Relaxed surfaces of KTe4Zr30N10Ge6Si2 (P2/m)

Miller indices refer to the conventional cell with roughly a = 33.2 Å, b = 3.5 Å, c = 8.6 Å, beta = 91.8°. A slab's termination, or an adsorbate's site, needn't be the most stable one. Unless it was free, the lattice is the bulk crystal's, which may come from another functional.

A (100) slab (12 Ge, 2 K, 20 N, 4 Si, 8 Te and 60 Zr atoms), relaxed in r2SCAN:
106
Lattice="7.0538 0 0 0 8.6059 0 0 0 48.7031" pbc="T T F"
K 1.763 8.549 8.061
Te 5.29 5.985 10.031
Te 1.763 5.908 10.051
Te 3.543 1.662 10.365
Te 7.037 1.662 10.365
Zr 3.538 4.315 11.843
Zr 7.043 4.315 11.843
Zr 3.534 7.596 11.85
Zr 7.046 7.596 11.85
Zr 1.763 1.65 12.656
Zr 5.29 1.649 12.665
N 1.763 3.839 13.184
N 5.29 3.841 13.194
N 1.763 8.069 13.193
N 5.29 8.068 13.198
Zr 1.763 5.953 13.957
Zr 5.29 5.954 13.967
Zr 0 3.365 14.686
Zr 3.526 3.365 14.686
Zr 0.001 8.542 14.69
Zr 3.526 8.542 14.69
Ge 1.763 1.651 16.028
Ge 5.29 1.651 16.028
Ge 0.001 5.953 16.047
Ge 3.525 5.953 16.047
Zr 1.763 4.247 17.365
Zr 5.29 4.248 17.365
Zr 1.763 7.658 17.365
Zr 5.29 7.657 17.366
Zr 0 1.65 18.148
Zr 3.527 1.65 18.148
N 0 3.8 18.807
N 3.527 3.8 18.807
N 0 8.105 18.807
N 3.527 8.105 18.807
Zr 0 5.953 19.478
Zr 3.527 5.953 19.478
Zr 1.763 3.364 20.249
Zr 5.29 3.364 20.248
Zr 1.763 8.542 20.249
Zr 5.29 8.541 20.249
Si 1.763 5.953 21.548
Si 5.29 5.953 21.548
Ge 0 1.65 21.603
Ge 3.527 1.65 21.603
Zr 0 4.268 22.904
Zr 3.527 4.268 22.904
Zr 0 7.637 22.904
Zr 3.527 7.637 22.904
Zr 1.763 1.65 23.708
Zr 5.29 1.65 23.708
N 1.763 3.801 24.352
N 5.29 3.801 24.352
N 1.763 8.104 24.352
N 5.29 8.104 24.352
Zr 1.763 5.953 24.995
Zr 5.29 5.953 24.995
Zr 0 3.334 25.799
Zr 3.527 3.334 25.799
Zr 0 8.571 25.799
Zr 3.527 8.571 25.799
Ge 0 5.953 27.1
Ge 3.527 5.953 27.1
Si 1.763 1.65 27.156
Si 5.29 1.65 27.156
Zr 1.763 4.239 28.455
Zr 5.29 4.239 28.454
Zr 1.763 7.667 28.454
Zr 5.29 7.667 28.454
Zr 0 1.65 29.225
Zr 3.527 1.65 29.225
N 0 3.802 29.896
N 3.527 3.802 29.896
N 0 8.104 29.896
N 3.527 8.104 29.896
Zr 0 5.953 30.555
Zr 3.527 5.953 30.555
Zr 1.763 3.354 31.338
Zr 5.29 3.355 31.339
Zr 1.763 8.551 31.337
Zr 5.29 8.55 31.338
Ge 3.528 1.65 32.656
Ge 7.052 1.65 32.656
Ge 1.763 5.952 32.676
Ge 5.29 5.952 32.675
Zr 0 4.238 34.017
Zr 3.527 4.238 34.017
Zr 3.528 7.667 34.013
Zr 7.053 7.667 34.013
Zr 1.763 1.649 34.736
Zr 5.29 1.65 34.746
N 1.763 3.761 35.509
N 5.29 3.764 35.519
N 1.763 8.14 35.505
N 5.29 8.139 35.51
Zr 1.763 5.954 36.038
Zr 5.29 5.953 36.047
Zr 0.008 0.006 36.854
Zr 3.519 0.006 36.854
Zr 0.011 3.288 36.86
Zr 3.516 3.288 36.86
Te 0.016 5.941 38.338
Te 3.51 5.941 38.338
Te 1.763 1.618 38.672
Te 5.29 1.695 38.652
K 5.29 7.66 40.643

A (013) slab (30 Ge, 5 K, 50 N, 10 Si, 20 Te and 150 Zr atoms), relaxed in r2SCAN with the first 102 atoms held:
265
Lattice="13.6386 0 0 -0.6331 33.1523 0 0 0 26.5698" pbc="T T F"
Te 5.124 2.186 11.223
Te 11.945 2.499 11.233
Zr 9.494 12.387 11.246
Zr 5.124 6.096 11.315
Zr 2.693 15.043 11.331
N 9.239 27.646 11.291
Zr 7.53 3.984 11.429
Zr 11.943 10.283 11.413
Si 5.124 13.681 11.493
Ge 11.944 13.737 11.495
Zr 9.5 23.475 11.514
Zr 5.124 17.127 11.574
Zr 2.675 26.154 11.57
Zr 0.754 12.376 11.679
Zr 7.555 15.034 11.719
Zr 11.944 21.358 11.674
Ge 5.123 24.806 11.753
Ge 11.944 24.787 11.754
Zr 5.125 28.174 11.835
N 1.055 5.31 11.883
Zr 0.748 23.466 11.932
N 7.851 10.929 11.986
Zr 7.572 26.136 12.001
N 1.031 16.472 12.115
Zr 8.127 6.808 12.23
N 7.849 22.014 12.245
Zr 1.313 9.477 12.299
N 1.006 27.634 12.348
Zr 10.575 4.769 12.396
Ge 10.577 8.138 12.478
Ge 3.756 8.156 12.476
Zr 8.144 17.909 12.511
Zr 3.756 11.585 12.557
Zr 1.307 20.567 12.551
Zr 13.024 6.79 12.661
Zr 6.199 9.468 12.717
Zr 10.575 15.816 12.656
Ge 3.756 19.206 12.736
Si 10.575 19.262 12.737
Zr 3.756 22.66 12.817
Zr 8.169 28.959 12.802
N 6.461 5.297 12.94
Zr 13.007 17.9 12.9
Zr 10.575 26.847 12.915
Zr 6.206 20.557 12.985
Te 3.755 30.444 12.998
Te 10.576 30.757 13.008
N 13.3 10.902 13.097
Zr 12.977 28.962 13.123
N 6.482 16.446 13.228
K 6.165 33.022 13.228
Zr -0.014 3.929 13.332
Te 2.388 2.134 13.447
N -0.337 21.989 13.359
Te 9.209 2.447 13.457
Zr 2.388 6.044 13.54
Zr 6.758 12.334 13.471
N 6.503 27.594 13.516
Zr 9.207 10.231 13.638
Zr -0.043 14.991 13.556
Zr 4.794 3.932 13.654
Si 2.388 13.629 13.718
Ge 9.207 13.685 13.719
Zr 6.764 23.423 13.739
Zr 2.388 17.075 13.799
Zr -0.061 26.101 13.795
Zr 11.657 12.324 13.904
Zr 4.819 14.982 13.944
Zr 9.207 21.306 13.898
Ge 9.208 24.735 13.979
Ge 2.387 24.753 13.978
N 11.957 5.257 14.108
Zr 2.389 28.122 14.059
N 5.114 10.877 14.211
Zr 11.65 23.414 14.157
Zr 4.836 26.083 14.226
N 11.933 16.419 14.34
Zr 5.391 6.755 14.454
Zr 12.216 9.425 14.523
N 5.113 21.962 14.469
Zr 7.839 4.717 14.621
N 11.909 27.581 14.573
Ge 1.02 8.104 14.701
Ge 7.841 8.085 14.703
Zr 5.408 17.857 14.736
Zr 1.02 11.533 14.782
Zr 12.209 20.515 14.776
Zr 10.288 6.737 14.885
Zr 3.463 9.416 14.941
Zr 7.839 15.764 14.881
Ge 1.02 19.154 14.961
Si 7.839 19.21 14.962
Zr 1.02 22.608 15.042
Zr 5.433 28.907 15.026
Zr 10.27 17.848 15.124
Zr 7.839 26.795 15.14
N 3.724 5.245 15.165
Zr 3.469 20.504 15.209
Te 1.018 30.392 15.223
Te 7.84 30.705 15.233
N 10.564 10.85 15.321
Zr 10.241 28.91 15.348
Te 2.236 29.653 7.652
Zr 13.287 6.866 7.937
Ge 2.258 8.152 7.947
Ge 9.118 8.424 7.919
Zr 2.312 5.342 7.963
Zr 6.541 9.737 8.034
Te 10.134 30.177 8.127
Zr 9.191 11.636 8.216
Zr -0.282 17.84 8.248
Ge 9.064 19.54 8.171
N 12.989 21.976 8.199
K 12.664 33.056 8.23
Te 7.935 3.206 8.287
Zr 4.76 7.01 8.344
Zr 2.387 16.009 8.322
Si 2.296 19.118 8.256
Zr 6.503 20.781 8.286
N 6.207 27.797 8.285
Zr 11.538 9.551 8.403
Zr 9.112 22.532 8.476
Zr 4.722 18.015 8.617
Zr 11.636 20.544 8.629
Zr 2.396 26.843 8.602
Zr -0.553 28.934 8.557
Te 1.554 2.69 8.728
N 11.884 5.483 8.748
N 5.069 10.981 8.891
Zr 4.825 29.081 8.875
Zr 5.246 4.129 9.002
N 11.888 16.573 9.029
Zr 7.823 6.201 9.073
Zr 12.139 12.434 9.092
Ge 1.12 13.645 9.074
Zr 0.998 10.389 9.2
Si 7.949 13.9 9.155
Zr 5.334 15.091 9.189
N 5.06 22.039 9.166
Zr 7.859 17.168 9.336
Zr 1.009 21.375 9.349
Zr 12.168 23.436 9.322
Zr 5.397 26.197 9.347
Zr 10.401 4.141 9.369
Ge 1.128 24.663 9.399
Ge 7.972 24.92 9.393
N 11.887 27.596 9.425
Zr 3.611 12.448 9.501
Zr 10.406 15.088 9.547
Zr 7.903 28.132 9.481
N 3.691 5.474 9.702
N 10.538 10.977 9.806
Zr 3.549 23.449 9.753
N 3.725 16.522 9.948
Zr 10.348 26.188 9.895
Zr 10.792 6.962 9.975
Zr 3.977 9.508 10.039
N 10.551 22.026 10.04
Zr 13.408 4.761 10.118
N 3.738 27.624 10.141
Ge 6.477 8.205 10.267
Ge 13.305 8.248 10.252
Zr 6.574 11.748 10.3
Zr 10.813 17.972 10.295
Zr 3.98 20.536 10.295
Zr -0.248 15.751 10.412
K 9.14 32.936 10.432
Zr 2.073 6.896 10.507
Zr 8.891 9.518 10.533
Ge 6.504 19.217 10.506
Si -0.329 19.342 10.517
Zr 6.561 22.804 10.558
Te 6.667 30.483 10.64
N 9.161 5.404 10.7
Zr 2.059 17.958 10.75
Zr -0.223 26.751 10.655
Zr 10.87 29.053 10.7
Te -0.194 30.843 10.713
N 2.367 10.985 10.831
Zr 8.912 20.581 10.824
Zr 2.031 28.971 10.881
N 9.18 16.485 10.972
Zr 2.725 4.014 11.132
N 2.382 22.036 11.106
N 3.768 16.399 15.495
Zr 10.935 3.919 15.574
Zr 4.044 12.299 15.631
N 10.599 21.916 15.613
Te 13.157 2.046 15.743
Zr 10.886 14.938 15.701
Te 6.296 2.407 15.815
Zr 2.093 3.84 15.755
Zr 13.188 6.138 15.8
N 3.804 27.488 15.756
Zr 6.405 10.076 15.879
Si 13.281 13.55 15.936
Zr 4.072 23.381 15.915
Zr 10.889 26.007 15.948
Ge 6.452 13.669 15.958
Zr 13.215 17.145 16.043
K 3.19 33.109 16.015
Zr 8.978 12.315 16.128
Zr 2.133 14.91 16.146
Zr 6.414 21.166 16.145
Ge -0.343 24.648 16.201
Ge 6.487 24.687 16.191
N 9.227 5.263 16.314
Zr -0.443 28.134 16.336
N 2.404 10.86 16.412
Zr 8.991 23.402 16.416
N 9.206 16.366 16.535
Zr 2.17 25.932 16.48
Zr 2.612 6.707 16.565
N 2.429 21.92 16.648
Zr 9.416 9.422 16.702
N 9.273 27.429 16.754
Zr 2.594 17.795 16.87
Zr 5.059 4.759 16.975
N 1.077 5.294 17.032
Zr 9.391 20.492 16.964
Zr 7.569 6.69 17.107
Ge 4.996 7.963 17.058
Ge 11.835 8.222 17.053
Zr 0.781 9.452 17.133
Zr 11.936 11.525 17.11
Zr 2.562 28.753 17.085
Zr 5.107 15.669 17.235
Si 4.958 19.113 17.235
N 7.904 10.833 17.294
Zr 7.552 17.772 17.307
Zr 11.964 22.509 17.257
N 1.086 16.329 17.406
Ge 11.854 19.254 17.38
Zr 0.831 20.465 17.359
Zr 5.14 26.693 17.382
Zr 7.712 28.764 17.456
Zr 8.138 3.807 17.58
N 7.909 21.921 17.572
N 1.081 27.412 17.707
Te 11.43 30.212 17.742
Zr 1.317 12.345 17.82
Zr 13.512 3.959 17.897
Zr 10.566 6.046 17.857
Zr 8.159 14.85 17.885
Zr 3.825 10.325 17.966
Zr 10.641 16.81 18.104
Zr 1.414 23.353 18.052
Zr 8.206 25.887 18.115
N 6.757 5.09 18.17
N -0.048 10.92 18.245
Zr 6.468 12.05 18.18
Si 10.712 13.858 18.245
Zr 13.276 15.048 18.21
Te 5.025 29.69 18.169
K -0.308 32.997 18.231
Te 2.838 2.714 18.324
Ge 3.901 13.274 18.316
Zr 3.769 21.317 18.258
N 6.755 16.237 18.366
Zr 6.434 23.162 18.425
Ge 3.848 24.46 18.532
Ge 10.709 24.752 18.512
Zr -0.325 26.034 18.519
Zr 10.65 27.562 18.495
Te 10.726 3.236 18.805

A (001) slab (24 Ge, 4 K, 40 N, 8 Si, 16 Te and 120 Zr atoms), relaxed in r2SCAN with the first 110 atoms held:
212
Lattice="7.0538 0 0 0 33.1583 0 0 0 32.7638" pbc="T T F"
Te 0 30.888 12.094
Te 3.527 30.888 12.094
Zr 1.763 28.592 12.16
Zr 5.29 28.592 12.16
Zr 0 23.105 12.327
Zr 3.527 23.105 12.327
Ge 1.763 25.224 12.265
Ge 5.29 25.224 12.265
Ge 0 19.652 12.432
Ge 3.527 19.652 12.432
Zr 1.763 17.547 12.495
Zr 5.29 17.547 12.495
Si 1.763 14.101 12.599
Si 5.29 14.101 12.599
Zr 0 12.032 12.662
Zr 3.527 12.032 12.662
Zr 1.763 6.518 12.829
Zr 5.29 6.518 12.829
Ge 0 8.604 12.766
Ge 3.527 8.604 12.766
Te 1.763 2.608 12.948
Te 5.29 2.608 12.948
Zr 0 26.619 13.934
Zr 3.527 26.619 13.934
Zr 1.763 21.059 14.103
Zr 5.29 21.059 14.103
Zr 0 15.509 14.242
Zr 3.527 15.509 14.242
Zr 1.763 9.971 14.429
Zr 5.29 9.971 14.429
N 1.763 28.13 14.366
N 5.29 28.13 14.366
Zr 0 4.449 14.53
Zr 3.527 4.449 14.53
N 0 22.512 14.496
N 3.527 22.512 14.496
N 1.763 16.97 14.665
N 5.29 16.97 14.665
N 0 11.427 14.834
N 3.527 11.427 14.834
Zr 0 29.49 14.8
Zr 3.527 29.49 14.8
Zr 1.763 23.968 14.901
Zr 5.29 23.968 14.901
N 1.763 5.809 14.965
N 5.29 5.809 14.965
Zr 0 18.43 15.088
Zr 3.527 18.43 15.088
Zr 1.763 12.88 15.227
Zr 5.29 12.88 15.227
Zr 0 7.321 15.396
Zr 3.527 7.321 15.396
Te 1.763 31.331 16.382
Te 5.29 31.331 16.382
Zr 1.763 27.422 16.501
Zr 5.29 27.422 16.501
Ge 0 25.335 16.564
Ge 3.527 25.335 16.564
Si 1.763 19.838 16.731
Si 5.29 19.838 16.731
Zr 0 21.907 16.668
Zr 3.527 21.907 16.668
Zr 1.763 16.393 16.835
Zr 5.29 16.393 16.835
Ge 0 14.288 16.899
Ge 3.527 14.288 16.899
Zr 0 10.834 17.003
Zr 3.527 10.834 17.003
Ge 1.763 8.715 17.065
Ge 5.29 8.715 17.065
Te 0 3.052 17.236
Te 3.527 3.052 17.236
Zr 1.763 5.347 17.171
Zr 5.29 5.347 17.171
Zr 0 29.579 18.082
Zr 3.527 29.579 18.082
Zr 1.763 24.07 18.307
Zr 5.29 24.07 18.307
Zr 0 18.532 18.456
Zr 3.527 18.532 18.456
N 1.763 28.246 18.595
N 5.29 28.246 18.595
Zr 1.763 12.984 18.653
Zr 5.29 12.984 18.653
Zr 0 7.432 18.819
Zr 3.527 7.432 18.819
N 0 22.641 18.799
N 3.527 22.641 18.799
K 1.763 0.521 18.966
K 5.29 0.521 18.966
N 1.763 17.1 18.966
N 5.29 17.1 18.966
N 0 11.558 19.133
N 3.527 11.558 19.133
Zr 0 26.767 19.113
Zr 3.527 26.767 19.113
N 1.763 5.954 19.337
N 5.29 5.954 19.337
Zr 1.763 21.216 19.279
Zr 5.29 21.216 19.279
Zr 0 15.668 19.476
Zr 3.527 15.668 19.476
Zr 1.763 10.129 19.625
Zr 5.29 10.129 19.625
Zr 0 4.621 19.85
Zr 3.527 4.621 19.85
Te 0 31.148 20.696
Te 3.527 31.148 20.696
Zr 1.763 28.852 20.762
Zr 5.29 28.852 20.762
Te 1.763 30.406 7.506
Ge 0.03 25.052 7.902
Ge 3.497 25.052 7.902
Zr 5.29 27.093 8.012
Zr 1.763 27.168 7.992
Si 1.763 19.609 8.197
Si 5.29 19.618 8.204
Zr 0.005 21.621 8.177
Zr 3.522 21.621 8.177
Ge 0 14.051 8.273
Ge 3.527 14.051 8.273
Zr 1.763 16.142 8.346
Zr 5.29 16.14 8.347
Ge 1.763 8.492 8.438
Ge 5.29 8.491 8.438
Zr 0 10.6 8.507
Zr 3.527 10.6 8.507
Te 3.529 3.029 8.583
Te 7.051 3.029 8.583
Zr 1.763 5.289 8.664
Zr 5.29 5.292 8.664
Zr 3.535 29.277 9.483
Zr 7.045 29.277 9.483
Zr 5.29 23.841 9.644
K 1.763 0.101 9.704
Zr 1.763 23.824 9.684
Zr 0 18.308 9.832
Zr 3.527 18.308 9.832
Zr 1.763 12.767 10.012
Zr 5.29 12.767 10.012
N 5.29 27.937 10.029
N 1.763 27.968 10.025
Zr 0 7.247 10.208
Zr 3.527 7.247 10.208
N 0.001 22.369 10.199
N 3.526 22.369 10.199
K 5.29 0.414 10.423
N 1.763 16.821 10.372
N 5.29 16.822 10.372
N 0 11.295 10.53
N 3.527 11.295 10.53
Zr 3.528 26.493 10.519
Zr 7.052 26.493 10.519
N 1.763 5.722 10.737
N 5.29 5.72 10.737
Zr 1.763 20.97 10.705
Zr 5.29 20.982 10.703
Zr 0 15.421 10.885
Zr 3.527 15.421 10.885
Zr 1.763 9.901 11.039
Zr 5.29 9.901 11.038
Zr 0.003 4.397 11.255
Zr 3.524 4.397 11.255
Zr 0.002 23.395 20.92
Zr 3.525 23.395 20.92
Ge 1.763 25.549 20.904
Ge 5.29 25.538 20.89
Zr 1.763 17.841 21.074
Zr 5.29 17.841 21.073
Ge 0 19.971 21.07
Ge 3.527 19.971 21.07
Si 1.763 14.403 21.225
Si 5.29 14.402 21.225
Zr 0 12.306 21.257
Zr 3.527 12.306 21.257
Zr 1.763 6.879 21.381
Zr 5.29 6.879 21.381
Ge 0 8.969 21.422
Ge 3.527 8.969 21.422
Te 1.763 2.862 21.565
Te 5.29 2.862 21.563
Zr 3.547 26.935 22.586
Zr 7.034 26.935 22.586
Zr 1.763 21.395 22.738
Zr 5.29 21.389 22.742
Zr -0.001 15.815 22.843
Zr 3.527 15.815 22.843
Zr 0 4.833 22.965
Zr 3.527 4.833 22.965
N 5.29 28.375 23.043
Zr 1.763 10.304 23.106
Zr 5.29 10.304 23.106
N 1.763 28.569 23.061
N 3.534 22.871 23.182
N 7.047 22.871 23.182
N 1.763 17.341 23.329
N 5.29 17.338 23.328
Zr 3.664 29.787 23.26
Zr 6.917 29.787 23.26
Zr 1.763 24.253 23.402
Zr 5.29 24.256 23.403
N 0 11.793 23.522
N 3.527 11.793 23.522
N 1.763 6.13 23.578
N 5.29 6.13 23.579
Zr 3.528 18.682 23.578
Zr 7.052 18.682 23.578
Zr 1.763 13.192 23.722
Zr 5.29 13.192 23.722
Zr 0 7.563 23.914
Zr 3.527 7.563 23.914
Te 5.29 31.522 24.794

A (312) slab (24 Ge, 4 K, 40 N, 8 Si, 16 Te and 120 Zr atoms), relaxed in r2SCAN with the first 87 atoms held:
212
Lattice="11.1273 0 0 -5.1959 34.2964 0 0 0 25.997" pbc="T T F"
Zr 2.568 6.962 10.981
Si 1.25 11.281 11.013
Zr 3.671 12.67 11.076
Ge 2.368 16.999 11.123
Zr 4.811 18.38 11.203
Ge 3.484 22.737 11.237
Zr 5.928 24.099 11.312
Zr 4.577 1.991 11.363
Te 4.602 28.563 11.376
Zr 7.757 1.117 11.467
Zr 8.824 6.815 11.529
Zr 5.696 7.646 11.457
Zr 7.021 4.02 11.616
Zr -1.171 12.518 11.648
Zr 6.814 13.371 11.569
Zr 10.142 3.248 11.698
Zr 8.139 9.746 11.728
Zr -0.075 18.238 11.74
Zr 7.932 19.053 11.67
K -4.13 31.14 11.734
Zr 0.132 8.93 11.798
Zr -1.893 15.466 11.82
Zr -2.078 24.735 11.77
Zr 1.25 14.613 11.899
Zr -0.76 21.169 11.939
Zr 1.043 23.963 11.852
Zr 2.368 20.337 12.011
Zr 0.307 26.867 12.001
Zr 3.487 25.993 12.105
Te -1.734 33.717 12.092
Zr 2.136 3.885 12.156
Ge 4.58 5.247 12.231
Zr 3.253 9.603 12.265
Ge 5.696 10.985 12.345
Zr 4.393 15.314 12.392
Si 6.814 16.702 12.455
Zr 5.496 21.022 12.487
Ge -3.195 22.368 12.552
Zr 6.659 26.69 12.623
N 6.272 2.144 12.841
N 0.652 2.168 12.8
Te -2.077 28.515 12.776
N 1.797 7.933 12.945
N 7.359 7.932 12.943
N 2.914 13.641 13.052
N 8.478 13.641 13.052
N 4.031 19.35 13.159
N -1.531 19.35 13.161
N -0.443 25.138 13.263
N 5.176 25.114 13.304
Te 2.709 33.064 13.328
Zr 10.296 0.592 13.481
Ge 9.023 4.915 13.552
Zr 0.332 6.26 13.617
Si -0.986 10.58 13.649
Zr 1.435 11.968 13.712
Ge 0.132 16.297 13.759
Zr 2.576 17.679 13.839
Ge 1.249 22.036 13.873
Zr 3.692 23.397 13.948
Zr 2.341 1.29 13.999
Te 2.366 27.862 14.012
Zr 5.521 0.415 14.103
Zr 3.46 6.945 14.093
Zr 6.588 6.114 14.165
Zr 4.578 12.669 14.205
Zr 7.906 2.547 14.334
Zr 4.785 3.319 14.252
Zr 7.721 11.816 14.284
Zr 5.696 18.352 14.305
Zr 9.024 8.229 14.434
Zr 5.903 9.044 14.364
Zr -2.311 17.536 14.376
Zr 6.814 24.034 14.406
K 4.762 30.439 14.37
Zr -0.986 13.911 14.535
Zr 6.999 14.765 14.456
Zr -1.192 23.262 14.488
Zr 0.132 19.636 14.647
Zr -2.996 20.467 14.575
Zr -1.929 26.165 14.637
Zr 1.251 25.291 14.741
Te -3.97 33.015 14.728
Zr -0.099 3.184 14.792
Ge 2.344 4.545 14.867
Zr 1.017 8.902 14.901
Ge 3.46 10.284 14.981
Te 1.095 1.38 7.459
Ge 2.302 6.392 8.166
N 7.23 14.713 8.203
Si 3.531 11.85 8.344
N 1.579 15.004 8.259
N -2.768 20.457 8.295
Ge 4.647 17.651 8.396
N 2.712 20.752 8.356
N -1.652 26.218 8.439
N 3.879 26.513 8.434
Zr 3.653 1.889 8.51
Zr 4.656 7.608 8.502
Ge 5.769 23.419 8.493
Te -4.05 29.193 8.48
Zr 5.801 13.304 8.554
K -1.611 31.794 8.588
Zr 6.968 19.023 8.664
Zr 6.72 3.09 8.769
Zr -3.037 24.764 8.789
Zr 7.896 8.375 8.913
Zr 9.805 1.874 8.981
Zr 1.176 4.002 9.035
Zr -0.184 7.504 8.958
Zr 1.079 13.179 9.016
Zr 8.978 14.029 8.954
Zr 9.228 4.806 9.116
Zr 2.2 18.951 9.113
Zr -1.016 19.756 9.06
Te 5.976 0.293 9.166
Zr 2.277 9.616 9.161
Zr -0.817 10.473 9.231
Zr 3.404 15.347 9.195
Zr 3.321 24.683 9.203
Zr 0.128 25.522 9.19
Zr 0.29 16.154 9.309
Zr 4.543 21.079 9.312
Ge 6.732 5.929 9.355
Zr 1.443 21.896 9.426
Zr 5.718 26.749 9.363
Ge 7.857 11.619 9.52
Zr 4.182 4.648 9.569
Zr 2.637 27.568 9.592
Te 0.242 28.985 9.623
Zr 5.368 10.267 9.703
Zr 6.574 15.984 9.721
Si -2.114 17.42 9.744
Zr 7.678 21.705 9.801
Ge -0.982 23.112 9.752
Zr -2.281 27.458 9.906
N 2.802 2.904 10.198
N 8.424 2.922 10.261
N 3.955 8.61 10.325
N 9.551 8.66 10.344
N -0.411 14.348 10.406
N 5.113 14.318 10.383
N 6.239 20.034 10.499
N 0.722 20.076 10.507
Te 5.016 33.723 10.572
N -3.716 25.823 10.651
N 1.807 25.829 10.655
Zr 1.352 1.294 10.825
Ge 0.144 5.62 10.941
Zr 2.177 14.661 14.986
Si 4.577 16.021 15.065
Zr 3.279 20.339 15.106
Ge 5.693 21.666 15.167
Zr 4.477 25.989 15.279
N 4.021 1.457 15.45
N 9.545 1.462 15.452
Te 6.744 27.856 15.53
N 5.112 7.216 15.601
N -0.405 7.259 15.621
N 6.284 12.926 15.649
N 0.769 12.982 15.654
N 7.4 18.613 15.764
N 1.871 18.671 15.769
N -2.596 24.36 15.844
N 3.025 24.379 15.908
Zr 2.914 34.122 16.2
Zr 9.283 5.599 16.317
Zr -0.67 11.317 16.255
Ge 6.815 4.177 16.354
Si 7.973 9.944 16.391
Zr 0.491 16.948 16.426
Zr 1.646 22.632 16.531
Te 0.39 32.599 16.482
Zr -2.006 34.017 16.514
Ge -2.041 15.627 16.61
Zr 0.11 0.533 16.739
Zr 4.393 5.413 16.68
Ge -0.908 21.338 16.748
Zr 1.299 6.206 16.791
Zr 5.566 11.116 16.778
Zr 2.432 12.011 16.834
Zr 6.613 16.777 16.848
Zr 5.703 1.765 16.913
Zr 2.503 2.605 16.9
Zr 3.534 17.637 16.934
Te -0.153 26.986 16.94
Zr 6.856 7.576 17.042
Zr 3.626 8.377 17.005
Zr 4.881 14.124 17.004
Zr -3.399 22.479 16.988
Zr 7.928 13.198 17.086
Zr 6 19.765 17.145
Zr 4.653 23.284 17.069
Zr 7.152 25.409 17.122
Zr -2.069 18.882 17.188
Zr 8.869 2.522 17.312
Zr -0.89 24.183 17.338
Zr -1.115 8.315 17.432
Zr 0.086 14 17.47
K 2.238 29.783 17.508
Ge 0.052 3.882 17.616
Zr 1.177 19.66 17.591
Zr 2.17 25.393 17.594
Te 4.681 32.386 17.625
N 1.946 0.776 17.67
N 7.481 1.069 17.665
N 3.117 6.56 17.746
Ge 1.192 9.748 17.72
Si 2.396 15.276 17.72
N 8.611 6.885 17.798
Ge 3.52 20.894 17.931
Te 4.731 25.909 18.637
